Relaxed structures: Rb2VPAs

In Rb2VPAs, every V atom was replaced by Nb or Mo. Each began in the structure of Rb2VPAs, and the atoms and the lattice relaxed within its symmetry.

Rb2NbPAs (Immm), held on the lattice of Rb2VPAs, relaxed in PBEsol (GPAW):
{"group": "Immm", "cell": {"a": 4.734, "b": 4.891, "c": 11.805}, "sites": [["As", "2a", 0, 0, 0], ["Nb", "2d", 0, 0.5, 0], ["P", "2c", 0, 0, 0.5], ["Rb", "4j", 0, 0.5, 0.3088]]}
